Relaxed structures from a DFT study of the etch step *RhF + *F → RhF2(g) (the Rh is an adatom, and takes F from the terrace) on Rh(111) with 4.0 F per nm² on its terrace

They can include metastable forms and reference structures, such as a clean host or a free molecule. Learned potentials proposed many of the starting structures, and made any amorphous part.

A slab (F5Rh65), relaxed in r2SCAN+rVV10 with the first 32 atoms held:
70
Lattice="10.7142 0 0 -5.3571 9.2788 0 0 0 22.5" pbc="T T F"
Rh 0 1.546 6
Rh 2.679 1.546 6
Rh 5.357 1.546 6
Rh 8.036 1.546 6
Rh -1.339 3.866 6
Rh 1.339 3.866 6
Rh 4.018 3.866 6
Rh 6.696 3.866 6
Rh -2.679 6.186 6
Rh 0 6.186 6
Rh 2.679 6.186 6
Rh 5.357 6.186 6
Rh -4.018 8.506 6
Rh -1.339 8.506 6
Rh 1.339 8.506 6
Rh 4.018 8.506 6
Rh 1.339 0.773 8.187
Rh 4.018 0.773 8.187
Rh 6.696 0.773 8.187
Rh 9.375 0.773 8.187
Rh 0 3.093 8.187
Rh 2.679 3.093 8.187
Rh 5.357 3.093 8.187
Rh 8.036 3.093 8.187
Rh -1.339 5.413 8.187
Rh 1.339 5.413 8.187
Rh 4.018 5.413 8.187
Rh 6.696 5.413 8.187
Rh -2.679 7.732 8.187
Rh 0 7.732 8.187
Rh 2.679 7.732 8.187
Rh 5.357 7.732 8.187
Rh 10.711 0.003 10.314
Rh 1.341 2.327 10.335
Rh 4.01 2.318 10.332
Rh 9.376 2.316 10.31
Rh 2.671 4.639 10.313
Rh 5.35 4.641 10.337
Rh 8.037 4.635 10.319
Rh 1.34 6.949 10.335
Rh 6.688 6.958 10.318
Rh -0.001 9.274 10.322
Rh 6.695 2.33 10.354
Rh -0.016 4.651 10.412
Rh -1.361 6.94 10.365
Rh 4.023 6.943 10.368
Rh -2.68 9.259 10.405
Rh 2.672 9.274 10.434
Rh 5.34 1.547 12.481
Rh 8.046 1.543 12.529
Rh 0.027 1.554 12.462
Rh 2.687 1.551 12.502
Rh -1.323 3.841 12.519
Rh 1.284 3.826 12.518
Rh 4.059 3.815 12.502
Rh 6.669 3.848 12.476
Rh -2.678 6.188 12.494
Rh -0.009 6.162 12.518
Rh 2.678 6.238 12.514
Rh 5.334 6.166 12.484
Rh -4.02 8.546 12.518
Rh -1.368 8.523 12.509
Rh 1.353 8.526 12.516
Rh 4.027 8.523 12.53
F 6.778 5.453 14.064
F -0.003 7.77 14.07
F 8.52 2.817 14.153
F 5.364 8.295 14.151
Rh 2.678 4.622 14.33
F 2.681 4.573 16.176

A slab (F5Rh65), relaxed in r2SCAN+rVV10 with the first 32 atoms held:
70
Lattice="10.7142 0 0 -5.3571 9.2788 0 0 0 22.5" pbc="T T F"
Rh 0 1.546 6
Rh 2.679 1.546 6
Rh 5.357 1.546 6
Rh 8.036 1.546 6
Rh -1.339 3.866 6
Rh 1.339 3.866 6
Rh 4.018 3.866 6
Rh 6.696 3.866 6
Rh -2.679 6.186 6
Rh 0 6.186 6
Rh 2.679 6.186 6
Rh 5.357 6.186 6
Rh -4.018 8.506 6
Rh -1.339 8.506 6
Rh 1.339 8.506 6
Rh 4.018 8.506 6
Rh 1.339 0.773 8.187
Rh 4.018 0.773 8.187
Rh 6.696 0.773 8.187
Rh 9.375 0.773 8.187
Rh 0 3.093 8.187
Rh 2.679 3.093 8.187
Rh 5.357 3.093 8.187
Rh 8.036 3.093 8.187
Rh -1.339 5.413 8.187
Rh 1.339 5.413 8.187
Rh 4.018 5.413 8.187
Rh 6.696 5.413 8.187
Rh -2.679 7.732 8.187
Rh 0 7.732 8.187
Rh 2.679 7.732 8.187
Rh 5.357 7.732 8.187
Rh 10.711 0.001 10.313
Rh -1.34 2.318 10.308
Rh 4.01 2.32 10.325
Rh -2.676 4.636 10.318
Rh 2.67 4.641 10.312
Rh 5.349 4.642 10.335
Rh 1.337 6.951 10.34
Rh 6.688 6.958 10.318
Rh 0.001 9.272 10.32
Rh 8.052 0.009 10.401
Rh 1.363 2.316 10.369
Rh 6.67 2.32 10.395
Rh -0.019 4.627 10.377
Rh 4.021 6.943 10.365
Rh -1.36 6.966 10.41
Rh -2.701 9.27 10.361
Rh 5.361 1.539 12.503
Rh 8.051 1.545 12.523
Rh 0.017 1.553 12.467
Rh 2.662 1.559 12.504
Rh -1.322 3.846 12.51
Rh 1.278 3.838 12.515
Rh 4.048 3.84 12.499
Rh 6.669 3.86 12.482
Rh -2.656 6.194 12.509
Rh -0.001 6.187 12.51
Rh 5.331 6.169 12.481
Rh 2.662 6.26 12.517
Rh -4.035 8.525 12.501
Rh -1.335 8.474 12.512
Rh 1.35 8.5 12.489
Rh 4.02 8.525 12.526
F 4.071 0.728 14.074
F 6.794 5.409 14.059
F 8.561 2.796 14.158
F 5.366 8.301 14.152
Rh 2.652 4.659 14.33
F 2.629 4.673 16.176

A slab (F5Rh65, net moment 4.3 μB), relaxed in r2SCAN+rVV10 with the first 32 atoms held:
70
Lattice="10.7142 0 0 -5.3571 9.2788 0 0 0 22.5" pbc="T T F"
Rh 0 1.546 6
Rh 2.679 1.546 6
Rh 5.357 1.546 6
Rh 8.036 1.546 6
Rh -1.339 3.866 6
Rh 1.339 3.866 6
Rh 4.018 3.866 6
Rh 6.696 3.866 6
Rh -2.679 6.186 6
Rh 0 6.186 6
Rh 2.679 6.186 6
Rh 5.357 6.186 6
Rh -4.018 8.506 6
Rh -1.339 8.506 6
Rh 1.339 8.506 6
Rh 4.018 8.506 6
Rh 1.339 0.773 8.187
Rh 4.018 0.773 8.187
Rh 6.696 0.773 8.187
Rh 9.375 0.773 8.187
Rh 0 3.093 8.187
Rh 2.679 3.093 8.187
Rh 5.357 3.093 8.187
Rh 8.036 3.093 8.187
Rh -1.339 5.413 8.187
Rh 1.339 5.413 8.187
Rh 4.018 5.413 8.187
Rh 6.696 5.413 8.187
Rh -2.679 7.732 8.187
Rh 0 7.732 8.187
Rh 2.679 7.732 8.187
Rh 5.357 7.732 8.187
Rh 10.71 0.002 10.318
Rh 4.009 2.32 10.329
Rh 9.374 2.318 10.311
Rh -2.677 4.636 10.321
Rh 2.669 4.641 10.315
Rh 5.35 4.642 10.344
Rh 1.336 6.951 10.344
Rh 6.688 6.958 10.323
Rh 0 9.272 10.324
Rh 8.052 0.009 10.407
Rh 1.363 2.316 10.373
Rh 6.669 2.319 10.4
Rh -0.02 4.627 10.382
Rh 4.021 6.943 10.369
Rh -1.361 6.966 10.417
Rh -2.702 9.27 10.367
Rh 5.36 1.539 12.506
Rh 8.051 1.544 12.526
Rh 0.015 1.553 12.472
Rh 2.66 1.56 12.509
Rh -1.321 3.847 12.513
Rh 1.278 3.839 12.519
Rh 4.047 3.84 12.502
Rh 6.67 3.858 12.485
Rh -2.657 6.194 12.513
Rh -0.001 6.186 12.515
Rh 5.33 6.17 12.486
Rh 2.662 6.258 12.519
Rh -4.034 8.527 12.504
Rh -1.335 8.475 12.516
Rh 1.348 8.499 12.494
Rh 4.018 8.526 12.528
F 4.077 0.73 14.079
F 6.793 5.414 14.063
F 8.541 2.807 14.158
F 5.364 8.28 14.152
Rh 2.654 4.657 14.334
F 2.632 4.665 16.18

A slab (F5Rh65), relaxed in r2SCAN+rVV10 with the first 32 atoms held:
70
Lattice="10.7142 0 0 -5.3571 9.2788 0 0 0 22.5" pbc="T T F"
Rh 0 1.546 6
Rh 2.679 1.546 6
Rh 5.357 1.546 6
Rh 8.036 1.546 6
Rh -1.339 3.866 6
Rh 1.339 3.866 6
Rh 4.018 3.866 6
Rh 6.696 3.866 6
Rh -2.679 6.186 6
Rh 0 6.186 6
Rh 2.679 6.186 6
Rh 5.357 6.186 6
Rh -4.018 8.506 6
Rh -1.339 8.506 6
Rh 1.339 8.506 6
Rh 4.018 8.506 6
Rh 1.339 0.773 8.187
Rh 4.018 0.773 8.187
Rh 6.696 0.773 8.187
Rh 9.375 0.773 8.187
Rh 0 3.093 8.187
Rh 2.679 3.093 8.187
Rh 5.357 3.093 8.187
Rh 8.036 3.093 8.187
Rh -1.339 5.413 8.187
Rh 1.339 5.413 8.187
Rh 4.018 5.413 8.187
Rh 6.696 5.413 8.187
Rh -2.679 7.732 8.187
Rh 0 7.732 8.187
Rh 2.679 7.732 8.187
Rh 5.357 7.732 8.187
Rh -1.315 2.304 10.348
Rh 1.343 2.332 10.329
Rh 6.693 2.323 10.315
Rh 2.676 4.638 10.315
Rh 8.034 4.639 10.316
Rh 1.346 6.941 10.331
Rh -4.025 6.981 10.348
Rh -0.001 9.273 10.314
Rh 5.353 9.278 10.313
Rh 8.01 0.002 10.395
Rh 3.99 2.315 10.372
Rh 5.368 4.625 10.365
Rh -0.018 4.651 10.414
Rh -1.356 6.94 10.36
Rh 4.034 6.931 10.375
Rh -2.656 9.274 10.352
Rh -0.006 1.538 12.487
Rh 5.347 1.541 12.479
Rh 8.033 1.516 12.505
Rh 2.7 1.561 12.51
Rh 1.282 3.843 12.519
Rh 4.075 3.826 12.519
Rh 6.679 3.836 12.472
Rh -1.334 3.869 12.509
Rh -2.701 6.206 12.505
Rh -0.008 6.165 12.518
Rh 2.695 6.24 12.511
Rh 5.357 6.209 12.535
Rh -4.028 8.514 12.476
Rh -1.338 8.516 12.485
Rh 1.353 8.52 12.506
Rh 4.003 8.502 12.488
F 1.322 0.749 14.078
F 8.11 3.069 14.069
F 0.012 7.745 14.073
F 6.711 5.954 14.157
Rh 2.687 4.63 14.332
F 2.706 4.631 16.179

A slab (F5Rh65, net moment 4.2 μB), relaxed in r2SCAN+rVV10 with the first 32 atoms held:
70
Lattice="10.7142 0 0 -5.3571 9.2788 0 0 0 22.5" pbc="T T F"
Rh 0 1.546 6
Rh 2.679 1.546 6
Rh 5.357 1.546 6
Rh 8.036 1.546 6
Rh -1.339 3.866 6
Rh 1.339 3.866 6
Rh 4.018 3.866 6
Rh 6.696 3.866 6
Rh -2.679 6.186 6
Rh 0 6.186 6
Rh 2.679 6.186 6
Rh 5.357 6.186 6
Rh -4.018 8.506 6
Rh -1.339 8.506 6
Rh 1.339 8.506 6
Rh 4.018 8.506 6
Rh 1.339 0.773 8.187
Rh 4.018 0.773 8.187
Rh 6.696 0.773 8.187
Rh 9.375 0.773 8.187
Rh 0 3.093 8.187
Rh 2.679 3.093 8.187
Rh 5.357 3.093 8.187
Rh 8.036 3.093 8.187
Rh -1.339 5.413 8.187
Rh 1.339 5.413 8.187
Rh 4.018 5.413 8.187
Rh 6.696 5.413 8.187
Rh -2.679 7.732 8.187
Rh 0 7.732 8.187
Rh 2.679 7.732 8.187
Rh 5.357 7.732 8.187
Rh 10.71 -0.001 10.318
Rh 1.342 2.331 10.332
Rh 6.691 2.323 10.322
Rh 2.677 4.638 10.318
Rh 8.033 4.639 10.32
Rh 1.346 6.942 10.334
Rh -0.001 9.274 10.32
Rh 8.009 0.002 10.401
Rh -1.316 2.304 10.351
Rh 3.989 2.314 10.377
Rh 5.368 4.623 10.37
Rh -0.019 4.65 10.419
Rh -1.357 6.941 10.365
Rh 4.034 6.932 10.38
Rh -4.025 6.982 10.353
Rh -2.655 9.274 10.358
Rh -0.008 1.54 12.491
Rh 5.347 1.541 12.487
Rh 8.033 1.516 12.508
Rh 2.699 1.561 12.514
Rh 1.283 3.843 12.519
Rh 4.073 3.829 12.523
Rh 6.677 3.837 12.475
Rh -1.333 3.868 12.512
Rh -2.699 6.205 12.506
Rh -0.007 6.164 12.52
Rh 2.695 6.239 12.515
Rh 5.357 6.211 12.538
Rh -4.027 8.514 12.48
Rh -1.339 8.516 12.49
Rh 1.353 8.518 12.51
Rh 4.004 8.501 12.494
F 1.322 0.751 14.083
F 8.103 3.075 14.071
F 0.012 7.748 14.078
F 6.716 5.947 14.158
Rh 2.68 4.628 14.337
F 2.67 4.616 16.184

A slab (F5Rh65, net moment 4.3 μB), relaxed in r2SCAN+rVV10 with the first 32 atoms held:
70
Lattice="10.7142 0 0 -5.3571 9.2788 0 0 0 22.5" pbc="T T F"
Rh 0 1.546 6
Rh 2.679 1.546 6
Rh 5.357 1.546 6
Rh 8.036 1.546 6
Rh -1.339 3.866 6
Rh 1.339 3.866 6
Rh 4.018 3.866 6
Rh 6.696 3.866 6
Rh -2.679 6.186 6
Rh 0 6.186 6
Rh 2.679 6.186 6
Rh 5.357 6.186 6
Rh -4.018 8.506 6
Rh -1.339 8.506 6
Rh 1.339 8.506 6
Rh 4.018 8.506 6
Rh 1.339 0.773 8.187
Rh 4.018 0.773 8.187
Rh 6.696 0.773 8.187
Rh 9.375 0.773 8.187
Rh 0 3.093 8.187
Rh 2.679 3.093 8.187
Rh 5.357 3.093 8.187
Rh 8.036 3.093 8.187
Rh -1.339 5.413 8.187
Rh 1.339 5.413 8.187
Rh 4.018 5.413 8.187
Rh 6.696 5.413 8.187
Rh -2.679 7.732 8.187
Rh 0 7.732 8.187
Rh 2.679 7.732 8.187
Rh 5.357 7.732 8.187
Rh -0.003 0.004 10.318
Rh 1.341 2.327 10.339
Rh 4.009 2.317 10.338
Rh 9.376 2.316 10.313
Rh 2.671 4.638 10.316
Rh 5.352 4.64 10.349
Rh 8.036 4.635 10.323
Rh 1.34 6.949 10.338
Rh 6.687 6.959 10.323
Rh -0.002 9.275 10.326
Rh 6.694 2.329 10.355
Rh -0.017 4.65 10.42
Rh -1.362 6.94 10.371
Rh 4.024 6.943 10.373
Rh -2.68 9.259 10.412
Rh 2.672 9.274 10.442
Rh 5.338 1.546 12.487
Rh 8.045 1.54 12.53
Rh 0.024 1.554 12.468
Rh 2.684 1.551 12.51
Rh -1.324 3.843 12.521
Rh 1.284 3.826 12.522
Rh 4.057 3.816 12.507
Rh 6.669 3.844 12.48
Rh -2.678 6.191 12.498
Rh -0.008 6.162 12.521
Rh 2.678 6.237 12.516
Rh 5.334 6.168 12.491
Rh -4.02 8.547 12.521
Rh -1.367 8.523 12.514
Rh 1.351 8.523 12.518
Rh 4.025 8.525 12.533
F 8.464 2.849 14.147
F 6.776 5.485 14.07
F -0.002 7.77 14.075
F 5.36 8.283 14.153
Rh 2.676 4.621 14.335
F 2.68 4.564 16.181

A slab (F3Rh64, net moment 2.8 μB), relaxed in r2SCAN+rVV10 with the first 32 atoms held:
67
Lattice="10.7142 0 0 -5.3571 9.2788 0 0 0 22.5" pbc="T T F"
Rh 0 1.546 6
Rh 2.679 1.546 6
Rh 5.357 1.546 6
Rh 8.036 1.546 6
Rh -1.339 3.866 6
Rh 1.339 3.866 6
Rh 4.018 3.866 6
Rh 6.696 3.866 6
Rh -2.679 6.186 6
Rh 0 6.186 6
Rh 2.679 6.186 6
Rh 5.357 6.186 6
Rh -4.018 8.506 6
Rh -1.339 8.506 6
Rh 1.339 8.506 6
Rh 4.018 8.506 6
Rh 1.339 0.773 8.187
Rh 4.018 0.773 8.187
Rh 6.696 0.773 8.187
Rh 9.375 0.773 8.187
Rh 0 3.093 8.187
Rh 2.679 3.093 8.187
Rh 5.357 3.093 8.187
Rh 8.036 3.093 8.187
Rh -1.339 5.413 8.187
Rh 1.339 5.413 8.187
Rh 4.018 5.413 8.187
Rh 6.696 5.413 8.187
Rh -2.679 7.732 8.187
Rh 0 7.732 8.187
Rh 2.679 7.732 8.187
Rh 5.357 7.732 8.187
Rh 0 0.001 10.324
Rh 5.358 0.003 10.324
Rh -1.337 2.318 10.324
Rh 1.338 2.318 10.331
Rh 4.019 2.32 10.332
Rh 6.694 2.319 10.324
Rh -2.678 4.641 10.328
Rh 2.678 4.641 10.331
Rh -4.016 6.959 10.327
Rh -1.34 6.958 10.328
Rh 1.342 6.958 10.324
Rh 4.015 6.958 10.324
Rh 8.036 0 10.449
Rh -0.023 4.652 10.41
Rh 5.381 4.654 10.411
Rh -2.678 9.253 10.409
Rh 8.036 1.534 12.515
Rh 0.023 1.558 12.48
Rh 2.679 1.565 12.5
Rh 5.334 1.561 12.48
Rh -1.314 3.872 12.511
Rh 1.355 3.856 12.5
Rh 4.003 3.858 12.501
Rh 6.671 3.874 12.511
Rh -2.678 6.186 12.48
Rh 0.007 6.16 12.511
Rh 2.678 6.159 12.48
Rh 5.351 6.162 12.509
Rh -3.998 8.522 12.512
Rh -1.357 8.525 12.511
Rh 1.351 8.513 12.516
Rh 4.004 8.512 12.517
F 8.035 3.072 14.082
F 0.019 7.745 14.081
F 5.34 7.736 14.082

A slab (F3Rh64, net moment 2.8 μB), relaxed in r2SCAN+rVV10 with the first 32 atoms held:
67
Lattice="10.7142 0 0 -5.3571 9.2788 0 0 0 22.5" pbc="T T F"
Rh 0 1.546 6
Rh 2.679 1.546 6
Rh 5.357 1.546 6
Rh 8.036 1.546 6
Rh -1.339 3.866 6
Rh 1.339 3.866 6
Rh 4.018 3.866 6
Rh 6.696 3.866 6
Rh -2.679 6.186 6
Rh 0 6.186 6
Rh 2.679 6.186 6
Rh 5.357 6.186 6
Rh -4.018 8.506 6
Rh -1.339 8.506 6
Rh 1.339 8.506 6
Rh 4.018 8.506 6
Rh 1.339 0.773 8.187
Rh 4.018 0.773 8.187
Rh 6.696 0.773 8.187
Rh 9.375 0.773 8.187
Rh 0 3.093 8.187
Rh 2.679 3.093 8.187
Rh 5.357 3.093 8.187
Rh 8.036 3.093 8.187
Rh -1.339 5.413 8.187
Rh 1.339 5.413 8.187
Rh 4.018 5.413 8.187
Rh 6.696 5.413 8.187
Rh -2.679 7.732 8.187
Rh 0 7.732 8.187
Rh 2.679 7.732 8.187
Rh 5.357 7.732 8.187
Rh 0.001 0 10.331
Rh 8.034 -0.001 10.331
Rh -1.34 2.321 10.331
Rh 4.018 2.321 10.328
Rh -2.676 4.639 10.324
Rh -0.003 4.639 10.324
Rh 2.68 4.639 10.328
Rh 5.356 4.639 10.328
Rh -4.017 6.962 10.324
Rh 1.338 6.961 10.324
Rh -2.681 9.277 10.324
Rh 0.002 9.277 10.324
Rh 1.362 2.333 10.409
Rh 6.673 2.333 10.409
Rh 4.018 6.933 10.409
Rh -1.34 6.959 10.449
Rh -0.016 1.538 12.5
Rh 8.052 1.537 12.5
Rh 2.653 1.554 12.511
Rh 5.382 1.553 12.511
Rh -1.34 3.839 12.48
Rh 1.332 3.841 12.511
Rh 6.703 3.841 12.511
Rh 4.018 3.866 12.479
Rh -2.667 6.193 12.516
Rh -0.012 6.192 12.516
Rh 2.697 6.204 12.511
Rh 5.339 6.205 12.511
Rh -4.041 8.519 12.48
Rh -1.339 8.492 12.516
Rh 1.362 8.519 12.48
Rh 4.018 8.524 12.5
F 4.021 0.75 14.081
F 1.319 5.422 14.081
F 6.715 5.426 14.081

A slab (F3Rh64, net moment 1.9 μB), relaxed in r2SCAN+rVV10 with the first 32 atoms held:
67
Lattice="10.7142 0 0 -5.3571 9.2788 0 0 0 22.5" pbc="T T F"
Rh 0 1.546 6
Rh 2.679 1.546 6
Rh 5.357 1.546 6
Rh 8.036 1.546 6
Rh -1.339 3.866 6
Rh 1.339 3.866 6
Rh 4.018 3.866 6
Rh 6.696 3.866 6
Rh -2.679 6.186 6
Rh 0 6.186 6
Rh 2.679 6.186 6
Rh 5.357 6.186 6
Rh -4.018 8.506 6
Rh -1.339 8.506 6
Rh 1.339 8.506 6
Rh 4.018 8.506 6
Rh 1.339 0.773 8.187
Rh 4.018 0.773 8.187
Rh 6.696 0.773 8.187
Rh 9.375 0.773 8.187
Rh 0 3.093 8.187
Rh 2.679 3.093 8.187
Rh 5.357 3.093 8.187
Rh 8.036 3.093 8.187
Rh -1.339 5.413 8.187
Rh 1.339 5.413 8.187
Rh 4.018 5.413 8.187
Rh 6.696 5.413 8.187
Rh -2.679 7.732 8.187
Rh 0 7.732 8.187
Rh 2.679 7.732 8.187
Rh 5.357 7.732 8.187
Rh 2.681 0 10.331
Rh 5.356 0 10.323
Rh 8.036 0.001 10.328
Rh 1.34 2.32 10.322
Rh 6.696 2.32 10.328
Rh 0 4.64 10.322
Rh 5.359 4.64 10.323
Rh -1.338 6.961 10.331
Rh 4.019 6.961 10.323
Rh 0 0.025 10.37
Rh 4.042 2.332 10.41
Rh 9.354 2.308 10.361
Rh -2.658 4.628 10.369
Rh 2.654 4.626 10.358
Rh 6.674 6.947 10.365
Rh 1.362 6.975 10.41
Rh 0.013 1.516 12.51
Rh 2.686 1.522 12.493
Rh 5.334 1.552 12.515
Rh 8.042 1.551 12.495
Rh 4.023 3.845 12.509
Rh -1.361 3.893 12.51
Rh 1.341 3.867 12.49
Rh 6.707 3.88 12.485
Rh -2.674 6.197 12.498
Rh -0.018 6.204 12.493
Rh 2.663 6.201 12.509
Rh 5.387 6.203 12.502
Rh -4.006 8.504 12.498
Rh -1.364 8.492 12.487
Rh 1.332 8.483 12.514
Rh 4.035 8.509 12.486
F 6.657 0.75 14.085
F 0.016 3.098 14.082
F 3.994 5.399 14.078

A slab (F5Rh65, net moment 3.7 μB), relaxed in r2SCAN+rVV10 with the first 32 atoms held:
70
Lattice="10.7142 0 0 -5.3571 9.2788 0 0 0 22.5" pbc="T T F"
Rh 0 1.546 6
Rh 2.679 1.546 6
Rh 5.357 1.546 6
Rh 8.036 1.546 6
Rh -1.339 3.866 6
Rh 1.339 3.866 6
Rh 4.018 3.866 6
Rh 6.696 3.866 6
Rh -2.679 6.186 6
Rh 0 6.186 6
Rh 2.679 6.186 6
Rh 5.357 6.186 6
Rh -4.018 8.506 6
Rh -1.339 8.506 6
Rh 1.339 8.506 6
Rh 4.018 8.506 6
Rh 1.339 0.773 8.187
Rh 4.018 0.773 8.187
Rh 6.696 0.773 8.187
Rh 9.375 0.773 8.187
Rh 0 3.093 8.187
Rh 2.679 3.093 8.187
Rh 5.357 3.093 8.187
Rh 8.036 3.093 8.187
Rh -1.339 5.413 8.187
Rh 1.339 5.413 8.187
Rh 4.018 5.413 8.187
Rh 6.696 5.413 8.187
Rh -2.679 7.732 8.187
Rh 0 7.732 8.187
Rh 2.679 7.732 8.187
Rh 5.357 7.732 8.187
Rh -0.001 0.001 10.325
Rh 2.676 0.001 10.319
Rh -1.338 2.324 10.32
Rh 4.017 2.332 10.339
Rh -2.674 4.638 10.321
Rh 0.006 4.64 10.35
Rh 2.681 4.638 10.33
Rh 5.346 4.634 10.339
Rh -4.02 6.961 10.319
Rh 1.342 6.953 10.35
Rh 0.004 9.276 10.321
Rh 2.675 9.275 10.32
Rh 1.343 2.301 10.41
Rh 6.696 2.32 10.443
Rh -1.346 6.963 10.427
Rh 4.036 6.966 10.411
Rh 5.374 1.545 12.512
Rh 0.015 1.564 12.506
Rh 2.656 1.551 12.502
Rh 8.023 1.554 12.513
Rh -1.337 3.868 12.476
Rh 1.314 3.857 12.53
Rh 4.022 3.863 12.517
Rh 6.706 3.852 12.511
Rh -2.672 6.199 12.504
Rh -0.026 6.2 12.55
Rh 2.674 6.211 12.53
Rh 5.343 6.203 12.503
Rh -4.023 8.509 12.469
Rh -1.347 8.494 12.503
Rh 1.338 8.502 12.476
Rh 4.01 8.484 12.507
F 4.023 0.78 14.072
F 9.362 0.777 14.081
F 6.69 5.407 14.073
F 3.76 4.016 14.592
Rh 2.031 5.014 14.583
F 0.307 6.008 14.629

A slab (F5Rh65, net moment 2.9 μB), relaxed in r2SCAN+rVV10 with the first 32 atoms held:
70
Lattice="10.7142 0 0 -5.3571 9.2788 0 0 0 22.5" pbc="T T F"
Rh 0 1.546 6
Rh 2.679 1.546 6
Rh 5.357 1.546 6
Rh 8.036 1.546 6
Rh -1.339 3.866 6
Rh 1.339 3.866 6
Rh 4.018 3.866 6
Rh 6.696 3.866 6
Rh -2.679 6.186 6
Rh 0 6.186 6
Rh 2.679 6.186 6
Rh 5.357 6.186 6
Rh -4.018 8.506 6
Rh -1.339 8.506 6
Rh 1.339 8.506 6
Rh 4.018 8.506 6
Rh 1.339 0.773 8.187
Rh 4.018 0.773 8.187
Rh 6.696 0.773 8.187
Rh 9.375 0.773 8.187
Rh 0 3.093 8.187
Rh 2.679 3.093 8.187
Rh 5.357 3.093 8.187
Rh 8.036 3.093 8.187
Rh -1.339 5.413 8.187
Rh 1.339 5.413 8.187
Rh 4.018 5.413 8.187
Rh 6.696 5.413 8.187
Rh -2.679 7.732 8.187
Rh 0 7.732 8.187
Rh 2.679 7.732 8.187
Rh 5.357 7.732 8.187
Rh -0.002 0.003 10.322
Rh -1.336 2.323 10.318
Rh 4.019 2.332 10.338
Rh -2.677 4.642 10.32
Rh 2.681 4.64 10.328
Rh 4.009 6.95 10.333
Rh 1.342 6.952 10.347
Rh 6.693 6.957 10.318
Rh 0.003 9.276 10.318
Rh 8.058 0.011 10.404
Rh 1.366 2.315 10.374
Rh 6.671 2.306 10.355
Rh -0.016 4.627 10.383
Rh 5.369 4.647 10.422
Rh -1.324 6.976 10.39
Rh -2.702 9.269 10.353
Rh 5.366 1.54 12.488
Rh 8.044 1.524 12.508
Rh 0.01 1.56 12.481
Rh 2.654 1.559 12.501
Rh -1.331 3.872 12.494
Rh 1.32 3.853 12.523
Rh 4.035 3.868 12.538
Rh 6.694 3.881 12.505
Rh -2.679 6.195 12.479
Rh -0.027 6.205 12.543
Rh 2.665 6.199 12.513
Rh 5.361 6.175 12.504
Rh -4.018 8.511 12.487
Rh -1.34 8.489 12.5
Rh 1.346 8.506 12.489
Rh 3.996 8.514 12.508
F 4.012 0.77 14.074
F 8.023 3.086 14.081
F 5.328 7.712 14.084
F 3.716 3.996 14.605
Rh 2.005 5.022 14.582
F 0.29 6.037 14.623

A slab (F5Rh65, net moment 3 μB), relaxed in r2SCAN+rVV10 with the first 32 atoms held:
70
Lattice="10.7142 0 0 -5.3571 9.2788 0 0 0 22.5" pbc="T T F"
Rh 0 1.546 6
Rh 2.679 1.546 6
Rh 5.357 1.546 6
Rh 8.036 1.546 6
Rh -1.339 3.866 6
Rh 1.339 3.866 6
Rh 4.018 3.866 6
Rh 6.696 3.866 6
Rh -2.679 6.186 6
Rh 0 6.186 6
Rh 2.679 6.186 6
Rh 5.357 6.186 6
Rh -4.018 8.506 6
Rh -1.339 8.506 6
Rh 1.339 8.506 6
Rh 4.018 8.506 6
Rh 1.339 0.773 8.187
Rh 4.018 0.773 8.187
Rh 6.696 0.773 8.187
Rh 9.375 0.773 8.187
Rh 0 3.093 8.187
Rh 2.679 3.093 8.187
Rh 5.357 3.093 8.187
Rh 8.036 3.093 8.187
Rh -1.339 5.413 8.187
Rh 1.339 5.413 8.187
Rh 4.018 5.413 8.187
Rh 6.696 5.413 8.187
Rh -2.679 7.732 8.187
Rh 0 7.732 8.187
Rh 2.679 7.732 8.187
Rh 5.357 7.732 8.187
Rh 10.711 -0.001 10.324
Rh -1.339 2.323 10.317
Rh 4.013 2.335 10.339
Rh -2.677 4.638 10.326
Rh 0.006 4.638 10.349
Rh 2.678 4.638 10.331
Rh 6.693 6.955 10.313
Rh -0.004 9.277 10.318
Rh 2.68 9.27 10.331
Rh 1.341 2.299 10.412
Rh 6.688 2.293 10.402
Rh 5.341 4.658 10.387
Rh -1.323 6.974 10.387
Rh 1.34 6.951 10.351
Rh 4.01 6.972 10.369
Rh -2.706 9.267 10.359
Rh 0.005 1.575 12.508
Rh 2.655 1.552 12.504
Rh 5.377 1.555 12.504
Rh 8.015 1.57 12.509
Rh -1.356 3.88 12.48
Rh 1.311 3.856 12.529
Rh 4.04 3.878 12.532
Rh 6.71 3.869 12.491
Rh -2.67 6.161 12.477
Rh -0.031 6.198 12.544
Rh 2.668 6.202 12.526
Rh 5.384 6.174 12.516
Rh -4.014 8.479 12.501
Rh -1.342 8.487 12.496
Rh 1.328 8.506 12.48
Rh 3.974 8.492 12.481
F 4.01 0.804 14.067
F 9.376 0.874 14.077
F 5.803 7.484 14.151
F 3.725 4.007 14.603
Rh 2.007 5.022 14.584
F 0.284 6.021 14.627
